Relaxed structures from a DFT study of interstitial Cu at the 90° Shockley partial in Ge (Fd-3m)

They can include metastable forms and reference structures, such as a clean host or a free molecule. Learned potentials proposed many of the starting structures, and made any amorphous part.

The defect in the dipole's cell (CuGe576, charge +1), relaxed in r2SCAN:
577
Lattice="19.6782 -19.7375 0.0104 21.9969 19.7375 -0.0297 0 0 16.0607" pbc="T T T"
Ge 20.509 -16.855 0.015
Ge 22.79 -16.017 0.013
Ge 15.743 -13.56 0.008
Ge 22.698 -13.559 0.009
Ge 18.061 -12.733 0.012
Ge 24.977 -12.694 0.006
Ge 11.01 -10.289 0.012
Ge 18.025 -10.267 0.008
Ge 24.948 -10.252 0.003
Ge 20.346 -9.449 0.007
Ge 20.374 -6.988 0.007
Ge 27.268 -6.996 -0.006
Ge 15.733 -6.158 0.001
Ge 22.698 -6.166 0.003
Ge 29.576 -6.197 0.016
Ge 8.613 -6.142 0.007
Ge 29.609 -3.751 0.021
Ge 15.832 -3.688 0.002
Ge 22.798 -3.705 0.004
Ge 3.832 -2.877 0.02
Ge 18.205 -2.879 0.002
Ge 25.129 -2.882 -0.006
Ge 18.517 -0.426 0.009
Ge 1.133 0.416 0.033
Ge 20.851 0.418 -0.011
Ge 35.54 2.824 -0.008
Ge 7.674 2.918 -0.005
Ge 21.141 2.87 -0.003
Ge 14.356 3.02 0.016
Ge 23.485 3.704 -0.01
Ge 37.84 3.712 -0.008
Ge 16.658 3.765 0.002
Ge 30.65 6.104 -0.001
Ge 16.72 6.201 0.006
Ge 23.605 6.165 -0.004
Ge 33.002 6.943 -0.02
Ge 19.025 7.006 -0.003
Ge 25.946 6.979 -0.005
Ge 25.981 9.448 -0.005
Ge 12.159 9.457 -0.014
Ge 19.048 9.453 0.001
Ge 14.459 10.253 0.023
Ge 21.351 10.282 -0.008
Ge 28.314 10.264 0.004
Ge 21.317 12.739 -0.009
Ge 28.291 12.743 -0.006
Ge 16.723 13.504 -0.015
Ge 23.621 13.565 -0.012
Ge 23.527 16.025 -0.013
Ge 18.902 16.834 -0.017
Ge 31.921 -2.993 0.139
Ge 3.498 -0.413 0.083
Ge 7.951 0.45 0.072
Ge 14.436 12.686 0.056
Ge 13.924 0.643 0.274
Ge 32.538 -0.658 0.64
Ge 11.604 0.65 1.304
Ge 34.818 -0.631 1.728
Ge 11.043 3.002 1.841
Ge 12.2 -6.08 1.942
Ge 12.234 -3.575 1.874
Ge 24.331 0.405 1.937
Ge 8.717 7.067 1.937
Ge 17.054 -16.853 2.019
Ge 19.347 -16.013 2.023
Ge 19.239 -13.556 2.017
Ge 26.126 -13.527 1.998
Ge 14.52 -12.784 2.015
Ge 21.541 -12.731 2.014
Ge 14.508 -10.289 2.008
Ge 21.504 -10.275 2.011
Ge 28.377 -10.249 1.982
Ge 16.846 -9.459 2.018
Ge 30.691 -9.496 2.002
Ge 9.841 -9.433 2.022
Ge 23.807 -9.442 2.012
Ge 30.682 -7.077 2.009
Ge 16.876 -6.98 2.021
Ge 23.831 -6.991 2.011
Ge 9.845 -6.922 2.011
Ge 19.221 -6.169 2.017
Ge 26.141 -6.176 2.003
Ge 5.036 -3.687 2.034
Ge 19.324 -3.703 2.021
Ge 26.224 -3.724 2.005
Ge 35.235 -3.022 2.008
Ge 21.672 -2.877 2.009
Ge 28.539 -2.933 2.039
Ge 7.357 -2.826 2.043
Ge 14.678 -2.815 1.987
Ge 28.757 -0.472 1.964
Ge 21.959 -0.422 1.991
Ge 17.489 0.424 2.038
Ge 39.372 0.42 1.988
Ge 31.724 2.819 2.027
Ge 4.267 2.887 2.014
Ge 17.714 2.881 2.014
Ge 24.633 2.859 1.985
Ge 34.196 3.556 1.983
Ge 20.035 3.706 2.009
Ge 27.018 3.653 1.965
Ge 6.511 3.769 1.98
Ge 13.271 3.899 1.997
Ge 27.12 6.133 1.993
Ge 34.176 6.072 1.981
Ge 20.143 6.162 2.006
Ge 13.299 6.303 2.01
Ge 29.484 6.929 2.022
Ge 15.608 7.034 2.014
Ge 22.462 6.996 2.002
Ge 29.508 9.436 2.01
Ge 15.612 9.461 2.025
Ge 22.499 9.457 2.003
Ge 17.905 10.278 2.007
Ge 24.82 10.282 2
Ge 17.869 12.721 2.006
Ge 24.796 12.748 1.999
Ge 20.155 13.554 2
Ge 27.116 13.582 2.001
Ge 20.056 16.005 1.991
Ge 22.334 16.847 1.992
Ge 22.021 19.309 2.003
Ge 32.971 -6.287 2.103
Ge 32.969 -3.861 2.14
Ge 15.176 -0.384 2.085
Ge 4.672 0.435 2.088
Ge 7.086 -0.355 2.197
Ge 31.062 0.325 2.269
Ge 11.74 -0.356 3.607
Ge 35.762 0.353 3.837
Ge 11.131 -2.764 3.909
Ge 38.181 -0.439 3.938
Ge 9.887 3.854 3.861
Ge 9.873 6.277 3.921
Ge 20.518 -16.85 4.03
Ge 22.796 -16.009 4.031
Ge 15.734 -13.58 4.019
Ge 22.693 -13.559 4.023
Ge 18.054 -12.749 4.022
Ge 24.98 -12.728 4.016
Ge 11.013 -10.288 4.027
Ge 18.024 -10.282 4.02
Ge 24.94 -10.285 4.015
Ge 20.346 -9.461 4.019
Ge 27.233 -9.468 3.998
Ge 13.343 -9.421 4.008
Ge 20.375 -6.999 4.019
Ge 27.231 -7.041 4.01
Ge 13.354 -6.917 3.985
Ge 29.543 -6.312 4.015
Ge 22.695 -6.169 4.017
Ge 8.683 -6.054 4.03
Ge 15.716 -6.128 4.027
Ge 29.559 -3.905 4.032
Ge 36.343 -3.78 4.043
Ge 22.795 -3.712 4.013
Ge 15.788 -3.646 4.034
Ge 8.671 -3.532 4.023
Ge 3.801 -2.887 4.03
Ge 18.182 -2.863 4.029
Ge 25.118 -2.889 4.009
Ge 3.478 -0.423 4.037
Ge 25.34 -0.431 3.986
Ge 1.152 0.425 4.011
Ge 20.868 0.416 4.034
Ge 27.659 0.384 3.953
Ge 28.111 2.824 4.015
Ge 35.494 2.825 3.971
Ge 14.292 2.909 3.981
Ge 21.156 2.871 4.013
Ge 7.622 3.017 4.014
Ge 16.603 3.712 4.017
Ge 23.503 3.7 4
Ge 37.819 3.688 3.986
Ge 16.697 6.165 4.019
Ge 23.616 6.167 4.004
Ge 33.032 6.941 4.008
Ge 19.007 6.983 4.011
Ge 25.96 6.984 3.999
Ge 12.16 7.072 4.014
Ge 19.037 9.434 4.01
Ge 12.153 9.49 4.022
Ge 26 9.464 4.002
Ge 14.466 10.243 4.041
Ge 21.339 10.27 4.011
Ge 28.339 10.298 4.011
Ge 21.307 12.727 4.008
Ge 28.339 12.795 4.003
Ge 16.722 13.517 4.024
Ge 23.609 13.554 4.004
Ge 23.505 16.011 3.999
Ge 18.907 16.846 3.999
Ge 18.496 -0.41 4.086
Ge 14.034 0.447 4.063
Ge 30.523 3.669 4.062
Ge 30.664 6.157 4.081
Ge 14.451 12.665 4.077
Ge 31.805 -3.042 4.17
Ge 8.051 0.629 4.3
Cu 31.602 1.514 4.253
Ge 31.193 -0.749 4.874
Ge 10.36 0.64 5.341
Ge 28.86 -0.661 5.793
Ge 39.353 0.409 5.945
Ge 10.921 2.982 5.87
Ge 17.023 -16.864 6.032
Ge 19.326 -16.028 6.035
Ge 19.227 -13.568 6.034
Ge 26.124 -13.511 6.039
Ge 14.568 -12.734 6.028
Ge 21.531 -12.744 6.032
Ge 14.533 -10.256 6.014
Ge 21.492 -10.287 6.03
Ge 28.385 -10.26 6.001
Ge 23.795 -9.463 6.022
Ge 30.685 -9.464 6.038
Ge 9.84 -9.439 6.037
Ge 16.866 -9.444 6.026
Ge 16.892 -6.975 6.022
Ge 23.81 -7.016 6.026
Ge 30.679 -7.043 6.047
Ge 9.845 -6.933 6.033
Ge 19.233 -6.167 6.025
Ge 26.115 -6.216 6.02
Ge 12.194 -6.088 6.009
Ge 26.163 -3.782 6.024
Ge 5.018 -3.709 6.027
Ge 19.339 -3.706 6.024
Ge 12.221 -3.585 5.985
Ge 28.465 -3.046 6.019
Ge 21.686 -2.876 6.023
Ge 35.183 -2.935 6.031
Ge 7.319 -2.822 6.019
Ge 34.913 -0.471 5.961
Ge 21.977 -0.424 6.034
Ge 24.311 0.421 6.016
Ge 4.273 2.9 6.028
Ge 17.701 2.874 6.028
Ge 24.619 2.874 6.019
Ge 13.231 3.743 5.997
Ge 20.032 3.698 6.018
Ge 26.988 3.692 6.019
Ge 34.371 3.681 6.034
Ge 6.522 3.793 6.042
Ge 13.267 6.188 6.006
Ge 20.14 6.159 6.019
Ge 27.103 6.161 6.018
Ge 34.246 6.155 6.02
Ge 8.733 7.046 5.956
Ge 15.573 6.989 6.028
Ge 22.464 6.985 6.014
Ge 15.594 9.429 6.044
Ge 22.498 9.447 6.014
Ge 29.497 9.463 6.029
Ge 17.896 10.245 6.019
Ge 24.819 10.267 6.012
Ge 17.872 12.687 6.017
Ge 24.79 12.734 6.009
Ge 20.15 13.555 6.013
Ge 27.108 13.562 6.01
Ge 20.062 16.012 6.01
Ge 22.342 16.851 6.008
Ge 22.042 19.318 5.982
Ge 32.979 -6.272 6.089
Ge 32.962 -3.848 6.148
Ge 14.633 -2.814 6.067
Ge 6.805 -0.384 6.128
Ge 4.503 0.433 6.067
Ge 17.317 0.429 6.095
Ge 29.456 6.974 6.063
Ge 14.892 -0.346 6.203
Ge 32.064 2.819 6.229
Ge 32.654 0.354 6.521
Ge 10.229 -0.389 7.62
Ge 10.852 -2.801 7.916
Ge 27.916 0.34 7.882
Ge 36.048 0.375 7.936
Ge 9.89 3.842 7.911
Ge 20.509 -16.855 8.045
Ge 22.789 -16.018 8.043
Ge 15.744 -13.562 8.044
Ge 22.697 -13.56 8.04
Ge 18.061 -12.734 8.044
Ge 24.976 -12.695 8.037
Ge 11.01 -10.292 8.046
Ge 18.025 -10.268 8.04
Ge 24.947 -10.253 8.034
Ge 13.348 -9.452 8.024
Ge 20.346 -9.45 8.038
Ge 27.249 -9.437 8.009
Ge 13.378 -6.963 8
Ge 20.373 -6.988 8.039
Ge 27.266 -6.998 8.027
Ge 15.733 -6.158 8.032
Ge 22.697 -6.167 8.035
Ge 8.613 -6.142 8.039
Ge 36.333 -3.805 8.016
Ge 8.529 -3.665 8.028
Ge 15.832 -3.689 8.033
Ge 22.796 -3.705 8.037
Ge 3.831 -2.876 8.05
Ge 18.205 -2.879 8.032
Ge 25.127 -2.883 8.03
Ge 18.517 -0.426 8.039
Ge 25.497 -0.438 7.966
Ge 38.352 -0.439 7.991
Ge 20.851 0.418 8.02
Ge 28.183 2.805 7.981
Ge 35.553 2.818 8.046
Ge 7.674 2.918 8.025
Ge 21.145 2.87 8.03
Ge 14.356 3.02 8.046
Ge 23.491 3.703 8.029
Ge 37.848 3.71 8.031
Ge 16.658 3.766 8.032
Ge 30.655 6.093 8.043
Ge 16.72 6.201 8.035
Ge 23.606 6.165 8.027
Ge 9.866 6.263 7.965
Ge 33.005 6.939 8.022
Ge 12.164 7.036 8.008
Ge 19.025 7.006 8.028
Ge 25.947 6.978 8.031
Ge 25.981 9.447 8.026
Ge 12.159 9.456 8.017
Ge 19.048 9.454 8.031
Ge 21.35 10.282 8.022
Ge 28.313 10.265 8.039
Ge 21.317 12.739 8.02
Ge 28.29 12.743 8.025
Ge 16.724 13.5 8.016
Ge 23.621 13.565 8.018
Ge 23.526 16.025 8.017
Ge 18.902 16.832 8.017
Ge 29.574 -6.2 8.05
Ge 29.607 -3.755 8.064
Ge 3.498 -0.413 8.111
Ge 1.132 0.415 8.061
Ge 7.951 0.45 8.101
Ge 30.587 3.588 8.084
Ge 14.459 10.252 8.052
Ge 14.436 12.685 8.088
Ge 31.919 -2.998 8.189
Ge 13.924 0.643 8.305
Ge 32.499 -0.676 8.79
Ge 11.604 0.65 9.334
Ge 34.818 -0.639 9.779
Ge 12.234 -3.575 9.905
Ge 11.042 3.002 9.871
Ge 19.241 -13.556 10.049
Ge 26.126 -13.527 10.029
Ge 14.511 -12.792 10.048
Ge 21.542 -12.731 10.045
Ge 14.505 -10.295 10.04
Ge 21.505 -10.274 10.042
Ge 28.377 -10.251 10.013
Ge 16.844 -9.462 10.049
Ge 30.691 -9.499 10.033
Ge 23.808 -9.44 10.043
Ge 30.684 -7.081 10.041
Ge 23.832 -6.989 10.042
Ge 9.845 -6.923 10.041
Ge 19.22 -6.171 10.048
Ge 26.142 -6.173 10.035
Ge 12.199 -6.081 9.973
Ge 26.23 -3.72 10.038
Ge 35.23 -3.031 10.044
Ge 21.671 -2.877 10.041
Ge 14.678 -2.815 10.017
Ge 28.801 -0.457 10.005
Ge 21.957 -0.422 10.023
Ge 24.327 0.406 9.974
Ge 39.38 0.42 10.019
Ge 4.267 2.886 10.044
Ge 17.714 2.881 10.044
Ge 24.648 2.859 10.023
Ge 34.181 3.533 10.028
Ge 27.042 3.649 10.019
Ge 20.035 3.706 10.039
Ge 6.511 3.768 10.009
Ge 13.27 3.898 10.027
Ge 27.126 6.13 10.024
Ge 34.166 6.055 10.023
Ge 20.143 6.163 10.036
Ge 13.299 6.303 10.041
Ge 15.608 7.034 10.043
Ge 22.463 6.996 10.033
Ge 8.717 7.066 9.967
Ge 29.508 9.43 10.041
Ge 22.498 9.457 10.033
Ge 17.905 10.278 10.039
Ge 24.819 10.282 10.031
Ge 17.869 12.72 10.038
Ge 24.796 12.748 10.029
Ge 20.155 13.553 10.03
Ge 27.115 13.583 10.031
Ge 20.058 16.003 10.023
Ge 22.335 16.846 10.023
Ge 22.025 19.308 10.033
Ge 17.061 -16.854 10.056
Ge 19.352 -16.012 10.056
Ge 9.84 -9.434 10.055
Ge 16.875 -6.982 10.052
Ge 32.972 -6.291 10.135
Ge 5.035 -3.686 10.063
Ge 19.323 -3.703 10.052
Ge 28.543 -2.919 10.078
Ge 7.357 -2.825 10.073
Ge 15.175 -0.384 10.115
Ge 4.672 0.435 10.118
Ge 17.489 0.424 10.069
Ge 31.719 2.758 10.139
Ge 29.488 6.923 10.066
Ge 15.612 9.46 10.055
Ge 32.962 -3.869 10.195
Ge 7.086 -0.355 10.226
Ge 31.09 0.356 10.467
Ge 11.74 -0.356 11.637
Ge 11.131 -2.764 11.94
Ge 35.785 0.355 11.866
Ge 9.887 3.854 11.892
Ge 15.734 -13.581 12.05
Ge 24.981 -12.729 12.047
Ge 24.94 -10.285 12.045
Ge 20.346 -9.46 12.049
Ge 27.232 -9.468 12.028
Ge 13.337 -9.426 12.038
Ge 20.376 -6.999 12.049
Ge 27.233 -7.042 12.04
Ge 13.352 -6.922 12.015
Ge 29.543 -6.312 12.044
Ge 22.695 -6.168 12.047
Ge 22.796 -3.712 12.044
Ge 25.118 -2.888 12.04
Ge 25.343 -0.431 12.017
Ge 38.193 -0.44 11.969
Ge 1.155 0.425 12.042
Ge 27.657 0.379 11.978
Ge 35.498 2.824 12.008
Ge 14.291 2.909 12.011
Ge 21.157 2.871 12.042
Ge 7.622 3.016 12.044
Ge 16.602 3.712 12.047
Ge 23.505 3.7 12.029
Ge 37.819 3.688 12.018
Ge 16.697 6.165 12.05
Ge 23.618 6.167 12.034
Ge 9.873 6.276 11.951
Ge 33 6.928 12.038
Ge 19.007 6.983 12.042
Ge 25.962 6.983 12.029
Ge 12.16 7.07 12.045
Ge 19.037 9.434 12.041
Ge 26.001 9.463 12.032
Ge 21.339 10.27 12.041
Ge 28.339 10.299 12.038
Ge 21.308 12.727 12.039
Ge 28.338 12.795 12.032
Ge 23.609 13.554 12.035
Ge 23.507 16.011 12.029
Ge 18.908 16.845 12.03
Ge 20.522 -16.85 12.062
Ge 22.798 -16.009 12.062
Ge 22.694 -13.559 12.053
Ge 18.054 -12.748 12.053
Ge 11.009 -10.3 12.056
Ge 18.024 -10.282 12.051
Ge 8.683 -6.053 12.059
Ge 15.714 -6.13 12.057
Ge 29.57 -3.907 12.059
Ge 36.344 -3.78 12.076
Ge 15.787 -3.648 12.065
Ge 8.671 -3.532 12.053
Ge 3.803 -2.887 12.061
Ge 18.18 -2.864 12.06
Ge 3.48 -0.423 12.067
Ge 18.495 -0.41 12.117
Ge 14.034 0.447 12.094
Ge 20.865 0.416 12.065
Ge 28.159 2.811 12.061
Ge 30.646 6.085 12.106
Ge 12.154 9.488 12.052
Ge 14.467 10.239 12.072
Ge 14.454 12.66 12.107
Ge 16.723 13.517 12.057
Ge 31.799 -3.009 12.21
Ge 30.603 3.579 12.164
Ge 8.05 0.628 12.33
Ge 31.231 -0.66 12.758
Ge 10.359 0.64 13.372
Ge 28.912 -0.651 13.785
Ge 10.921 2.982 13.9
Ge 14.53 -10.26 14.043
Ge 28.385 -10.26 14.031
Ge 26.12 -6.209 14.048
Ge 12.193 -6.089 14.039
Ge 12.221 -3.586 14.015
Ge 28.478 -3.029 14.037
Ge 7.319 -2.822 14.05
Ge 34.91 -0.456 13.98
Ge 24.309 0.422 14.042
Ge 39.362 0.412 13.974
Ge 24.623 2.875 14.046
Ge 13.231 3.743 14.028
Ge 20.029 3.698 14.046
Ge 26.994 3.689 14.038
Ge 34.323 3.671 14.049
Ge 34.236 6.147 14.039
Ge 13.267 6.188 14.037
Ge 20.14 6.159 14.049
Ge 27.107 6.159 14.047
Ge 8.733 7.045 13.986
Ge 22.464 6.985 14.043
Ge 22.498 9.447 14.045
Ge 24.82 10.268 14.041
Ge 17.873 12.686 14.048
Ge 24.79 12.734 14.039
Ge 20.151 13.554 14.044
Ge 27.108 13.562 14.039
Ge 20.065 16.012 14.04
Ge 22.345 16.851 14.039
Ge 22.047 19.318 14.014
Ge 17.027 -16.863 14.061
Ge 19.329 -16.026 14.066
Ge 19.229 -13.566 14.064
Ge 26.125 -13.511 14.069
Ge 14.559 -12.738 14.056
Ge 21.533 -12.742 14.062
Ge 21.494 -10.285 14.06
Ge 23.797 -9.46 14.052
Ge 30.685 -9.464 14.068
Ge 9.838 -9.439 14.063
Ge 16.863 -9.445 14.055
Ge 16.891 -6.976 14.052
Ge 23.814 -7.013 14.055
Ge 30.68 -7.044 14.075
Ge 9.845 -6.934 14.062
Ge 32.98 -6.273 14.117
Ge 19.232 -6.167 14.055
Ge 26.176 -3.774 14.051
Ge 5.018 -3.709 14.058
Ge 19.338 -3.706 14.054
Ge 21.685 -2.876 14.052
Ge 35.176 -2.925 14.057
Ge 14.632 -2.814 14.098
Ge 21.977 -0.424 14.064
Ge 4.503 0.433 14.099
Ge 17.317 0.429 14.126
Ge 32.001 2.801 14.141
Ge 4.274 2.9 14.059
Ge 17.699 2.873 14.057
Ge 6.523 3.792 14.073
Ge 15.573 6.988 14.059
Ge 29.459 6.973 14.072
Ge 15.595 9.428 14.076
Ge 29.497 9.46 14.054
Ge 17.897 10.245 14.051
Ge 32.96 -3.852 14.164
Ge 6.805 -0.384 14.16
Ge 14.891 -0.346 14.233
Ge 32.63 0.392 14.436
Ge 10.229 -0.389 15.65
Ge 10.852 -2.801 15.946
Ge 27.927 0.337 15.876
Ge 9.89 3.842 15.942
Ge 27.25 -9.436 16.039
Ge 13.378 -6.962 16.03
Ge 36.331 -3.799 16.038
Ge 25.503 -0.438 15.987
Ge 38.353 -0.436 16.016
Ge 36.052 0.384 15.954
Ge 28.182 2.806 16.005
Ge 30.585 3.602 16.032
Ge 9.866 6.263 15.996
Ge 12.164 7.036 16.039
Ge 13.348 -9.45 16.052
Ge 8.53 -3.666 16.058
